Relaxed surfaces of BeB5Hf3 (P-62m)

Miller indices refer to the conventional cell with roughly a = 5.6 Å, c = 3.4 Å. A slab's termination, or an adsorbate's site, needn't be the most stable one. Unless it was free, the lattice is the bulk crystal's, which may come from another functional.

A (11-21) slab (25 B, 5 Be and 15 Hf atoms), relaxed in PBEsol with the first 14 atoms held:
45
Lattice="6.5155 0 0 -0.561 6.4913 0 0 0 24.3628" pbc="T T F"
Be 1.798 1.96 10.4
B 5.954 4.124 10.4
B 3.596 6.287 10.4
B 5.23 3.241 11.808
B 2.778 5.49 11.808
B 0.981 1.069 11.893
Hf 3.49 1.415 12.202
Hf 1.11 3.599 12.202
Hf 5.288 5.765 12.182
B 5.954 1.756 12.555
Be 3.596 3.92 12.555
B 1.237 6.084 12.555
B 5.137 0.958 13.962
B 0.512 5.201 13.962
B 5.759 1.67 7.67
B 3.421 3.73 7.729
B 1.168 5.881 7.67
Hf 1.686 1.838 7.859
Hf 5.82 3.993 7.916
Hf 3.477 6.142 7.916
Be 0.027 0.03 8.159
B 4.181 2.206 8.23
B 1.838 4.356 8.23
B 3.419 1.285 9.638
B 0.986 3.517 9.638
B 5.133 5.596 9.721
Hf 5.829 1.631 10.081
Hf 3.485 3.799 10.08
Hf 1.123 5.948 10.081
B 2.791 3.042 14.059
Hf 1.137 1.24 14.345
Hf 5.297 3.38 14.293
Hf 2.911 5.569 14.293
B 3.596 1.561 14.709
B 1.246 3.717 14.709
Be 5.405 5.893 14.742
B 2.857 0.631 16.126
B 0.382 2.901 16.126
B 4.575 4.988 16.28
Hf 5.22 1.063 16.482
Hf 2.975 3.243 16.464
Hf 0.61 5.292 16.482
B 5.338 3.469 16.685
B 2.996 5.616 16.685
Be 1.208 1.317 16.865

A (30-32) slab (45 B, 9 Be and 27 Hf atoms), relaxed in PBEsol:
81
Lattice="5.5442 0 0 0 14.0583 0 0 0 24.4432" pbc="T T F"
Be 0.022 2.509 7.529
Hf 0.923 0.134 7.618
Hf 0.992 4.897 7.585
Hf 0.9 9.508 7.629
B 1.725 11.977 7.634
B 1.862 2.544 7.666
B 0.084 7.208 7.72
B 1.761 7.219 7.738
B 0.08 11.901 7.733
B 4.593 6.099 8.556
Be 2.807 10.767 8.6
B 4.578 1.335 8.712
B 2.751 1.399 8.676
Hf 3.652 3.737 8.729
B 2.773 6.091 8.659
Hf 3.71 8.379 8.703
B 4.722 10.766 8.71
Hf 3.703 13.108 8.664
B 1.806 0.348 9.834
B 0.003 0.306 9.881
Hf 0.904 2.634 9.924
B 1.91 5.001 9.869
Be 5.539 4.996 9.866
B 1.819 9.633 9.904
B 0.014 9.674 9.889
Hf 0.943 7.348 9.967
Hf 0.916 12.013 9.974
Hf 3.695 1.563 11.019
B 2.764 3.894 11.033
B 2.785 8.585 11.029
B 4.582 8.616 10.984
Hf 3.706 10.914 11.043
Be 2.78 13.274 11.045
B 4.68 13.268 11.034
B 4.573 3.854 11.08
Hf 3.675 6.243 11.051
Hf 0.899 0.47 12.222
B 5.532 2.813 12.214
B 1.809 2.853 12.172
Hf 0.931 5.142 12.227
B 1.929 7.499 12.222
Be 5.53 7.499 12.222
Hf 0.931 9.856 12.216
B 5.532 12.185 12.229
B 1.809 12.145 12.271
Be 2.78 1.724 13.398
B 4.68 1.73 13.409
Hf 3.706 4.084 13.4
B 2.785 6.412 13.414
Hf 3.675 8.755 13.392
B 2.764 11.104 13.41
B 4.573 11.144 13.363
Hf 3.695 13.435 13.424
B 4.582 6.382 13.459
Hf 0.916 2.984 14.469
B 1.819 5.365 14.539
Hf 0.943 7.65 14.476
Hf 0.904 12.364 14.519
B 0.003 0.633 14.562
B 1.806 0.592 14.609
B 0.014 5.324 14.554
B 1.91 9.997 14.574
Be 5.539 10.002 14.578
B 4.722 4.232 15.733
Hf 3.71 6.619 15.741
Hf 3.652 11.261 15.714
B 4.578 13.663 15.731
Hf 3.703 1.89 15.779
Be 2.807 4.231 15.843
B 2.773 8.907 15.784
B 2.751 13.599 15.768
B 4.593 8.899 15.887
B 0.08 3.096 16.711
B 0.084 7.79 16.724
B 1.761 7.779 16.705
Hf 0.923 0.806 16.825
B 1.725 3.021 16.81
Hf 0.9 5.49 16.814
B 1.862 12.454 16.778
Hf 0.992 10.101 16.858
Be 0.022 12.489 16.914

A (10-10) slab (15 B, 3 Be and 9 Hf atoms), relaxed in PBEsol with the first 9 atoms held:
27
Lattice="3.4225 0 0 0 5.5442 0 0 0 27.8037" pbc="T T F"
B 0 0.851 12.301
Be 0 2.772 12.301
Hf 1.711 4.637 12.301
B 0 0 13.902
Hf 1.711 1.839 13.917
B 0 3.732 13.965
B 0 0.96 15.439
B 0 2.772 15.502
Hf 1.711 4.612 15.487
Be 0 5.456 7.347
Hf 1.711 2.044 7.515
B 0 3.61 7.672
B 0 0.982 9.101
Hf 1.711 4.632 9.098
B 0 2.758 9.156
Hf 1.711 1.828 10.696
B 0 3.74 10.656
B 0 5.538 10.682
Hf 1.711 1.861 17.092
B 0 3.62 17.11
Be 0 5.54 17.108
B 0 2.744 18.714
Hf 1.711 4.595 18.74
B 0 0.973 18.785
B 0 3.735 20.203
B 0 5.469 20.162
Hf 1.711 1.885 20.314

A (10-11) slab (40 B, 8 Be and 24 Hf atoms), relaxed in PBEsol:
72
Lattice="5.5442 0 0 0 11.7927 0 0 0 26.1478" pbc="T T F"
Be 0.142 11.564 7.465
B 1.924 0.165 7.704
Hf 1.011 2.307 8.017
Hf 3.689 8.246 8.082
B 4.521 10.436 8.514
B 2.752 10.525 8.468
B 0.082 4.548 8.56
B 1.768 4.557 8.581
Hf 3.694 0.958 8.917
Hf 0.921 6.812 8.962
B 4.597 3.31 9.198
B 1.806 9.198 9.201
B 2.779 3.287 9.285
B 5.529 9.163 9.296
Hf 3.699 5.558 9.769
Hf 0.913 11.439 9.86
Be 0.001 1.987 10.282
B 1.921 1.991 10.275
Be 2.761 7.872 10.282
B 4.676 7.86 10.25
Hf 0.937 4.279 10.809
Hf 3.688 10.178 10.752
B 4.581 0.624 11.245
B 2.771 0.679 11.2
B 1.797 6.523 11.242
B 5.531 6.569 11.208
Hf 3.675 2.983 11.672
Hf 0.885 8.864 11.679
B 2.767 5.271 12.131
B 4.571 5.314 12.093
B 1.805 11.22 12.11
B 5.537 11.169 12.154
Hf 0.922 1.654 12.628
Hf 3.696 7.548 12.625
B 1.915 3.978 13.073
Be 5.53 3.976 13.082
Be 2.758 9.866 13.066
B 4.687 9.865 13.075
Hf 3.694 0.396 13.52
Hf 0.924 6.294 13.523
B 4.577 2.623 14.038
B 2.765 2.674 13.994
B 5.54 8.571 14.017
B 1.799 8.529 14.055
Hf 3.657 4.979 14.469
Hf 0.903 10.859 14.476
B 1.809 1.426 14.903
B 5.543 1.371 14.947
B 2.759 7.274 14.94
B 4.569 7.32 14.906
Hf 3.709 9.564 15.339
Hf 0.916 3.664 15.396
Be 2.773 0.063 15.866
B 4.693 0.059 15.873
B 1.904 5.983 15.898
Be 5.533 5.971 15.866
Hf 3.685 2.404 16.288
Hf 0.927 8.285 16.379
B 4.579 4.645 16.946
B 2.757 4.68 16.852
B 0.007 10.556 16.863
B 1.825 10.533 16.95
Hf 0.922 1.092 17.231
Hf 3.694 7.031 17.185
B 1.749 3.407 17.634
B 2.854 9.294 17.588
B 4.54 9.286 17.567
B 5.524 3.317 17.68
Hf 0.917 5.597 18.066
Hf 3.783 11.535 18.131
B 4.696 1.885 18.443
Be 2.914 2.279 18.683
